Relaxed surfaces of Al5MnK2Ag8F28 (P2/m)

Miller indices refer to the conventional cell with roughly a = 7.2 Å, b = 11.0 Å, c = 7.0 Å, beta = 90.1°. A slab's termination, or an adsorbate's site, needn't be the most stable one. Unless it was free, the lattice is the bulk crystal's, which may come from another functional.

A (010) slab (8 Ag, 5 Al, 28 F, 2 K and 1 Mn atoms, net moment 4 μB), relaxed in r2SCAN+rVV10 with the first 14 atoms held:
44
Lattice="7.056 0 0 -0.1253 7.1961 0 0 0 26.4619" pbc="T T F"
F 2.294 0.294 11.747
F 6.699 2.358 11.749
F 0.231 4.838 11.749
F 4.636 6.902 11.747
F 3.465 3.598 12.279
Ag 4.965 1.545 13.199
Ag 1.966 5.651 13.199
Ag 1.436 1.99 13.26
Ag 5.495 5.206 13.26
F 0 0 14.157
F 5.727 3.248 14.649
F 1.204 3.948 14.649
F 3.178 1.224 14.711
F 3.753 5.973 14.711
Ag 4.804 1.803 8.139
Ag 2.126 5.393 8.139
F 3.465 3.598 8.716
F 2.317 0.25 9.191
F 6.732 2.352 9.208
F 0.199 4.844 9.208
F 4.614 6.946 9.191
K 0 0 10.44
Al 3.528 0 10.486
F 3.933 1.816 10.518
F 1.721 3.15 10.497
Al -0.063 3.598 10.458
Al 3.465 3.598 10.531
F 5.209 4.046 10.497
F 2.998 5.38 10.518
Al 0 0 15.921
F 0.612 1.663 15.924
F 6.318 5.533 15.924
Al 3.528 0 16.008
F 5.305 0.555 15.952
Mn -0.063 3.598 15.978
K 3.465 3.598 16.001
F 1.625 6.641 15.952
F 3.217 1.236 17.255
F 5.759 3.27 17.338
F 1.172 3.926 17.338
F 3.714 5.96 17.255
F 0 0 17.754
Ag 1.296 1.81 18.32
Ag 5.634 5.386 18.32

A (010) slab (8 Ag, 5 Al, 28 F, 2 K and 1 Mn atoms, net moment 4 μB), relaxed in r2SCAN+rVV10 with the first 24 atoms held:
44
Lattice="7.056 0 0 -0.1253 7.1961 0 0 0 26.4619" pbc="T T F"
Ag 4.804 1.803 6.889
Ag 2.126 5.393 6.889
F 3.465 3.598 7.466
F 2.317 0.25 7.941
F 4.614 6.946 7.941
F 6.732 2.352 7.958
F 0.199 4.844 7.958
K 0 0 9.19
Al 3.528 0 9.236
F 1.721 3.15 9.247
Al -0.063 3.598 9.208
F 5.209 4.046 9.247
F 3.933 1.816 9.268
Al 3.465 3.598 9.281
F 2.998 5.38 9.268
F 2.294 0.294 10.497
F 6.699 2.358 10.499
F 0.231 4.838 10.499
F 4.636 6.902 10.497
F 3.465 3.598 11.029
Ag 4.965 1.545 11.949
Ag 1.966 5.651 11.949
Ag 1.436 1.99 12.01
Ag 5.495 5.206 12.01
F 0 0 12.795
F 5.726 3.246 13.448
F 1.205 3.95 13.448
F 3.189 1.233 13.471
F 3.742 5.963 13.471
Al 0 0 14.588
F 0.609 1.659 14.613
F 6.322 5.537 14.613
Al 3.528 0 14.748
F 5.311 0.55 14.653
F 1.619 6.646 14.653
Mn -0.063 3.598 14.763
K 3.465 3.598 14.768
F 3.225 1.229 16.002
F 3.705 5.967 16.002
F 5.758 3.279 16.123
F 1.173 3.917 16.123
F 0 0 16.435
Ag 1.288 1.78 17.045
Ag 5.643 5.416 17.045

A (010) slab (8 Ag, 5 Al, 28 F, 2 K and 1 Mn atoms, net moment 4 μB), relaxed in r2SCAN+rVV10 with the first 24 atoms held:
44
Lattice="7.056 0 0 -0.1253 7.1961 0 0 0 26.4619" pbc="T T F"
Ag 1.296 1.81 6.892
Ag 5.634 5.386 6.892
F 0 0 7.458
F 5.759 3.27 7.874
F 1.172 3.926 7.874
F 3.217 1.236 7.957
F 3.714 5.96 7.957
Al 3.528 0 9.204
Mn -0.063 3.598 9.234
K 3.465 3.598 9.211
Al 0 0 9.291
F 5.305 0.555 9.26
F 0.612 1.663 9.288
F 6.318 5.533 9.288
F 1.625 6.641 9.26
F 3.178 1.224 10.501
F 3.753 5.973 10.501
F 5.727 3.248 10.563
F 1.204 3.948 10.563
F 0 0 11.055
Ag 4.965 1.545 12.013
Ag 1.436 1.99 11.952
Ag 5.495 5.206 11.952
Ag 1.966 5.651 12.013
F 3.465 3.598 12.847
F 2.279 0.28 13.493
F 6.713 2.349 13.48
F 0.218 4.848 13.48
F 4.651 6.916 13.493
Al 3.465 3.598 14.621
Al 3.528 0 14.734
F 3.925 1.821 14.664
F 1.726 3.158 14.676
F 5.205 4.038 14.676
F 3.006 5.375 14.664
K 0 0 14.797
Al -0.063 3.598 14.754
F 2.322 0.245 16.034
F 6.738 2.359 16.01
F 0.193 4.837 16.01
F 4.609 6.951 16.034
F 3.465 3.598 16.448
Ag 4.795 1.822 17.058
Ag 2.136 5.374 17.058

A (010) slab with CO added as an adsorbate (8 Ag, 5 Al, 1 C, 28 F, 2 K, 1 Mn and 1 O atoms, net moment 4 μB), relaxed in r2SCAN+rVV10 with the first 24 atoms held:
46
Lattice="7.056 0 0 -0.1253 7.1961 0 0 0 26.4619" pbc="T T F"
Ag 4.804 1.803 6.889
Ag 2.126 5.393 6.889
F 3.465 3.598 7.466
F 2.317 0.25 7.941
F 4.614 6.946 7.941
F 6.732 2.352 7.958
F 0.199 4.844 7.958
K 0 0 9.19
Al 3.528 0 9.236
F 1.721 3.15 9.247
Al -0.063 3.598 9.208
F 5.209 4.046 9.247
F 3.933 1.816 9.268
Al 3.465 3.598 9.281
F 2.998 5.38 9.268
F 2.294 0.294 10.497
F 6.699 2.358 10.499
F 0.231 4.838 10.499
F 4.636 6.902 10.497
F 3.465 3.598 11.029
Ag 4.965 1.545 11.949
Ag 1.966 5.651 11.949
Ag 1.436 1.99 12.01
Ag 5.495 5.206 12.01
F -0.06 7.087 12.827
F 5.751 3.263 13.398
F 1.23 3.962 13.446
F 3.174 1.196 13.468
F 3.73 5.924 13.508
F 5.327 0.547 14.573
F 0.643 1.635 14.567
Al -0.106 7.177 14.612
Mn -0.04 3.574 14.741
F 6.329 5.521 14.746
K 3.495 3.578 14.769
F 1.647 6.625 14.768
Al 3.429 7.189 14.755
F 3.265 1.221 16.01
F 5.784 3.164 16.035
F 3.848 5.993 16.035
F 1.201 3.888 16.107
F 6.977 0.073 16.439
Ag 1.324 1.762 17.065
Ag 5.637 5.466 17.18
C 6.443 4.231 18.508
O 0.003 3.369 18.916

A (010) slab with CO added as an adsorbate (8 Ag, 5 Al, 1 C, 28 F, 2 K, 1 Mn and 1 O atoms, net moment 4 μB), relaxed in r2SCAN+rVV10 with the first 24 atoms held:
46
Lattice="7.056 0 0 -0.1253 7.1961 0 0 0 26.4619" pbc="T T F"
Ag 1.296 1.81 6.892
Ag 5.634 5.386 6.892
F 0 0 7.458
F 5.759 3.27 7.874
F 1.172 3.926 7.874
F 3.217 1.236 7.957
F 3.714 5.96 7.957
Al 3.528 0 9.204
Mn -0.063 3.598 9.234
K 3.465 3.598 9.211
Al 0 0 9.291
F 5.305 0.555 9.26
F 0.612 1.663 9.288
F 6.318 5.533 9.288
F 1.625 6.641 9.26
F 3.178 1.224 10.501
F 3.753 5.973 10.501
F 5.727 3.248 10.563
F 1.204 3.948 10.563
F 0 0 11.055
Ag 4.965 1.545 12.013
Ag 1.436 1.99 11.952
Ag 5.495 5.206 11.952
Ag 1.966 5.651 12.013
F 3.565 3.687 12.857
F 2.315 0.288 13.458
F 6.69 2.382 13.48
F 0.204 4.884 13.502
F 4.669 6.911 13.5
F 3.969 1.853 14.628
F 1.753 3.155 14.564
Al 3.493 3.627 14.625
Al 3.546 0.03 14.732
F 3.009 5.398 14.732
K 0.022 0.024 14.794
Al -0.024 3.61 14.753
F 5.24 4.073 14.794
F 2.327 0.318 15.981
F 6.799 2.382 16.021
F 0.369 4.828 16.022
F 4.63 7.003 16.035
F 3.376 3.572 16.434
Ag 4.834 1.892 17.065
Ag 2.137 5.377 17.197
C 2.945 6.559 18.578
O 3.69 0.239 18.948

A (010) slab (8 Ag, 5 Al, 28 F, 2 K and 1 Mn atoms, net moment 4 μB), relaxed in HSE06+D4 with the first 24 atoms held:
44
Lattice="7.056 0 0 -0.1253 7.1961 0 0 0 26.4619" pbc="T T F"
Ag 4.804 1.803 6.889
Ag 2.126 5.393 6.889
F 3.465 3.598 7.466
F 2.317 0.25 7.941
F 4.614 6.946 7.941
F 6.732 2.352 7.958
F 0.199 4.844 7.958
K 0 0 9.19
Al 3.528 0 9.236
F 1.721 3.15 9.247
Al -0.063 3.598 9.208
F 5.209 4.046 9.247
F 3.933 1.816 9.268
Al 3.465 3.598 9.281
F 2.998 5.38 9.268
F 2.294 0.294 10.497
F 6.699 2.358 10.499
F 0.231 4.838 10.499
F 4.636 6.902 10.497
F 3.465 3.598 11.029
Ag 4.965 1.545 11.949
Ag 1.966 5.651 11.949
Ag 1.436 1.99 12.01
Ag 5.495 5.206 12.01
F 0 0 12.892
F 3.204 1.232 13.526
F 5.729 3.274 13.524
F 1.202 3.922 13.524
F 3.727 5.964 13.526
Al 0 0 14.684
F 5.309 0.526 14.736
F 0.577 1.659 14.724
F 6.354 5.537 14.724
F 1.621 6.67 14.736
Al 3.528 0 14.805
Mn -0.063 3.598 14.842
K 3.465 3.598 14.845
F 3.243 1.227 16.067
F 3.687 5.969 16.067
F 5.754 3.328 16.197
F 1.176 3.868 16.197
F 0 0 16.537
Ag 1.342 1.738 17.188
Ag 5.589 5.458 17.188

A (010) slab with CO added as an adsorbate (8 Ag, 5 Al, 1 C, 28 F, 2 K, 1 Mn and 1 O atoms, net moment 4 μB), relaxed in HSE06+D4 with the first 24 atoms held:
46
Lattice="7.056 0 0 -0.1253 7.1961 0 0 0 26.4619" pbc="T T F"
Ag 4.804 1.803 6.889
Ag 2.126 5.393 6.889
F 3.465 3.598 7.466
F 2.317 0.25 7.941
F 4.614 6.946 7.941
F 6.732 2.352 7.958
F 0.199 4.844 7.958
K 0 0 9.19
Al 3.528 0 9.236
F 1.721 3.15 9.247
Al -0.063 3.598 9.208
F 5.209 4.046 9.247
F 3.933 1.816 9.268
Al 3.465 3.598 9.281
F 2.998 5.38 9.268
F 2.294 0.294 10.497
F 6.699 2.358 10.499
F 0.231 4.838 10.499
F 4.636 6.902 10.497
F 3.465 3.598 11.029
Ag 4.965 1.545 11.949
Ag 1.966 5.651 11.949
Ag 1.436 1.99 12.01
Ag 5.495 5.206 12.01
F 6.985 0.118 12.91
F 3.217 1.257 13.545
F 5.714 3.254 13.534
F 1.186 3.902 13.485
F 3.741 5.985 13.518
F 6.321 5.555 14.647
F 1.6 6.673 14.641
Al 7.034 0.017 14.693
F 5.278 0.535 14.84
F 0.565 1.671 14.85
K 3.441 3.602 14.849
Mn 6.98 3.619 14.833
Al 3.372 7.195 14.799
F 3.12 1.204 16.081
F 1.157 3.972 16.129
F 3.621 5.97 16.065
F 5.731 3.37 16.204
F -0.054 7.109 16.527
Ag 5.538 5.489 17.17
Ag 1.374 1.658 17.314
C 0.634 2.806 18.788
O 0.079 3.58 19.387
